Relaxed point defects in Al13AsP10S3 (P3)

Each is one defect in a periodic cell, named by the atoms that it adds and removes. Nearby atoms may have rearranged, and its site needn't be the most stable one. Unless it was free, the lattice is the bulk crystal's, which may come from another functional.

Si in place of one P atom (Al26As2P19S6Si, charge +1, atomic moments summing to 0.9 μB), relaxed in r2SCAN+rVV10:
54
Lattice="10.179 0 0 5.0895 8.8153 0 0 0 12.5768" pbc="T T T"
P 6.501 1.235 2.327
P 2.915 2.562 2.326
P 9.449 3.759 2.294
P 5.856 5.01 2.329
P 12.362 6.288 2.295
P 8.71 7.568 2.284
As 15.263 8.813 2.614
Al 10.16 5.873 3.048
Al 4.319 0.84 3.114
Al 7.293 3.311 3.111
Al 3.665 4.647 3.109
Al 10.958 2.22 3.183
Al 6.635 7.032 3.186
Al 12.948 8.355 3.178
Si 10.141 5.881 5.45
P 4.303 0.869 5.479
S 10.985 2.076 5.484
P 7.356 3.295 5.483
P 3.709 4.663 5.478
S 6.562 7.077 5.487
S 12.954 8.343 5.483
Al 6.504 1.215 6.287
Al 2.908 2.584 6.284
Al 9.568 3.67 6.339
Al 5.917 5.018 6.287
Al 8.681 7.583 6.32
Al 12.412 6.278 6.365
As 0.005 0.008 8.464
P 6.536 1.222 8.642
P 2.886 2.549 8.643
P 5.863 5.052 8.642
P 9.49 3.74 8.68
P 12.378 6.333 8.698
P 8.678 7.562 8.677
Al 4.339 0.85 9.393
Al 7.28 3.329 9.386
Al 3.669 4.628 9.393
Al 10.168 5.885 9.393
Al 10.914 2.036 9.489
Al 6.495 7.178 9.479
Al 13.154 8.429 9.481
P 4.286 0.843 11.759
S 10.95 2.112 11.821
P 7.306 3.282 11.756
P 3.679 4.681 11.759
P 10.169 5.875 11.759
S 6.523 7.1 11.819
S 13.061 8.413 11.819
Al 6.49 1.206 12.536
Al 2.895 2.593 12.538
Al 9.495 3.748 12.519
Al 5.885 5.014 12.537
Al 12.351 6.346 12.516
Al 8.668 7.536 12.512

Si in place of one P atom (Al26As2P19S6Si, atomic moments summing to 0.5 μB), relaxed in r2SCAN+rVV10:
54
Lattice="10.179 0 0 5.0895 8.8153 0 0 0 12.5768" pbc="T T T"
Al 6.498 1.196 0.007
Al 9.493 3.749 0.013
Al 8.673 7.522 0.014
As 5.089 8.813 2.239
P 2.886 2.519 2.32
P 5.848 5.035 2.342
P 12.35 6.338 2.327
P 6.531 1.224 2.368
P 9.473 3.763 2.374
P 8.693 7.53 2.374
Al 4.333 0.832 3.114
Al 7.277 3.332 3.121
Al 3.621 4.626 3.066
Al 10.19 5.875 3.136
Al 10.913 2.068 3.175
Al 6.505 7.14 3.191
Al 13.122 8.398 3.198
P 4.311 0.774 5.489
S 10.998 2.177 5.494
P 7.337 3.278 5.497
Si 3.658 4.68 5.463
P 10.193 5.863 5.507
S 6.575 7.036 5.515
S 13.035 8.439 5.517
Al 6.504 1.21 6.286
Al 2.954 2.507 6.319
Al 9.528 3.748 6.299
Al 5.93 4.99 6.349
Al 12.375 6.394 6.319
Al 8.69 7.49 6.298
As 10.178 0 8.491
P 6.533 1.227 8.653
P 2.892 2.526 8.676
P 9.485 3.757 8.66
P 5.868 5.044 8.696
P 12.352 6.34 8.684
P 8.699 7.536 8.658
Al 4.347 0.827 9.419
Al 7.294 3.32 9.42
Al 3.648 4.639 9.401
Al 10.174 5.872 9.434
Al 10.898 2.046 9.483
Al 6.513 7.177 9.486
Al 13.131 8.413 9.484
P 4.292 0.818 11.788
S 10.938 2.144 11.8
P 7.311 3.273 11.793
P 3.667 4.675 11.777
P 10.158 5.867 11.797
S 6.56 7.077 11.809
S 13.033 8.4 11.805
Al 2.884 2.569 12.548
Al 5.877 5.015 12.56
Al 12.341 6.347 12.556

Si in place of one P atom (Al52As4P39S12Si, charge -1), relaxed in r2SCAN+rVV10:
108
Lattice="10.179 0 -6.2884 -10.179 0 -6.2884 0 17.6305 -6.2884" pbc="T T T"
P 0.758 13.863 -16.501
Al -1.443 13.458 -15.747
Al 1.418 15.992 -15.684
Al -2.142 17.235 -15.686
P 0.008 5.872 -13.369
S 2.832 8.414 -13.362
P -0.794 9.667 -13.374
P 2.218 12.111 -13.368
P -1.414 13.506 -13.368
P -5.093 14.693 -13.355
P 5.095 14.677 -13.359
S 1.492 15.884 -13.357
S -2.259 17.215 -13.355
S 7.908 17.217 -13.351
S -4.321 10.983 -13.35
Al -0.668 3.751 -12.575
Al 2.181 6.345 -12.593
Al -1.471 7.529 -12.581
Al 1.409 10.028 -12.577
Al -2.198 11.401 -12.581
Al -5.78 12.574 -12.573
Al 4.403 12.568 -12.572
Al 0.796 13.844 -12.58
Al -2.916 15.165 -12.574
Al 7.264 15.164 -12.572
Al 3.609 16.336 -12.581
Al -6.577 16.358 -12.572
As -0.005 0.001 -10.369
As -5.093 8.812 -10.374
As -0.01 17.627 -10.361
P 5.863 5.043 -10.256
As 5.084 8.806 -10.349
P -3.649 1.231 -10.226
P 2.882 2.539 -10.25
P -0.696 3.765 -10.212
P -4.303 5.045 -10.201
P 2.177 6.333 -10.245
P -1.475 7.549 -10.216
P 1.439 10.048 -10.214
P -8.744 10.052 -10.219
P -2.212 11.366 -10.215
P 7.966 11.366 -10.213
P -5.796 12.575 -10.211
P 4.384 12.574 -10.209
P 0.759 13.861 -10.214
P -2.913 15.142 -10.21
P 7.266 15.142 -10.208
P -6.568 16.359 -10.209
P 3.611 16.351 -10.214
Al 4.325 0.857 -9.455
Al -2.888 3.337 -9.458
Al -6.527 4.641 -9.504
Al 3.656 4.64 -9.479
Al -0.758 9.658 -9.462
Al 9.42 9.657 -9.464
Al -7.992 12.149 -9.459
Al 2.188 12.149 -9.458
Al -1.442 13.458 -9.459
Al 0.726 2.061 -9.391
Al 0.011 5.883 -9.443
Al 6.511 7.148 -9.386
Al -3.665 7.164 -9.397
Al -7.235 8.411 -9.399
Al 2.939 8.396 -9.387
Al -4.38 10.858 -9.396
Al 5.799 10.858 -9.388
Al -5.095 14.69 -9.443
Al 5.084 14.69 -9.44
Al 1.419 15.989 -9.398
Al -2.146 17.232 -9.388
P -5.88 0.841 -7.089
P 4.269 0.817 -7.081
S 0.727 2.114 -7.069
S -9.398 2.157 -7.074
P -2.863 3.292 -7.086
P 7.347 3.29 -7.084
P -6.497 4.689 -7.115
Si 3.677 4.694 -7.094
P -0.025 5.9 -7.074
S -3.627 7.097 -7.073
S 6.624 7.077 -7.069
S 2.797 8.445 -7.071
P -0.823 9.667 -7.086
S -4.322 10.977 -7.066
P 2.21 12.123 -7.08
P -1.412 13.509 -7.08
S 1.492 15.898 -7.069
Al -3.677 1.22 -6.287
Al 6.477 1.232 -6.307
Al -7.282 2.591 -6.311
Al 2.869 2.592 -6.299
Al -0.67 3.763 -6.305
Al -4.289 5.03 -6.317
Al 5.893 5.021 -6.291
Al 2.173 6.355 -6.287
Al -1.515 7.529 -6.292
Al 1.386 10.041 -6.298
Al -2.206 11.408 -6.291
Al 0.795 13.855 -6.29
P -3.651 1.231 -3.922
P 2.877 2.522 -3.916
P -0.698 3.762 -3.936
P 2.166 6.345 -3.909
P -1.485 7.548 -3.928
Al 4.335 0.844 -3.175
Al -2.894 3.348 -3.171
Al -0.004 5.879 -3.159
Al 0.719 2.058 -3.104
